Relaxed crystal structures

Zn2Te3O8 (C2/c), relaxed in HSE06:
{"group": "C2/c", "cell": {"a": 12.837, "b": 5.214, "c": 11.957, "beta": 99.9}, "sites": [["Zn", "8f", 0.2247, 0.2299, 0.339], ["Te", "4e", 0, 0.8856, 0.25], ["Te", "8f", 0.1391, 0.207, 0.0547], ["O", "8f", 0.0808, 0.1045, 0.3537], ["O", "8f", 0.1132, 0.0856, 0.645], ["O", "8f", 0.1976, 0.3993, 0.1832], ["O", "8f", 0.2364, 0.5218, 0.459]]}

Zn2Te3O8 (C2/c), relaxed in PBE0:
{"group": "C2/c", "cell": {"a": 12.839, "b": 5.208, "c": 11.939, "beta": 99.9}, "sites": [["Zn", "8f", 0.2248, 0.2289, 0.3394], ["Te", "4e", 0, 0.8843, 0.25], ["Te", "8f", 0.139, 0.2065, 0.0547], ["O", "8f", 0.0809, 0.1035, 0.3538], ["O", "8f", 0.1131, 0.0868, 0.6447], ["O", "8f", 0.1976, 0.3984, 0.1834], ["O", "8f", 0.2365, 0.5213, 0.4594]]}
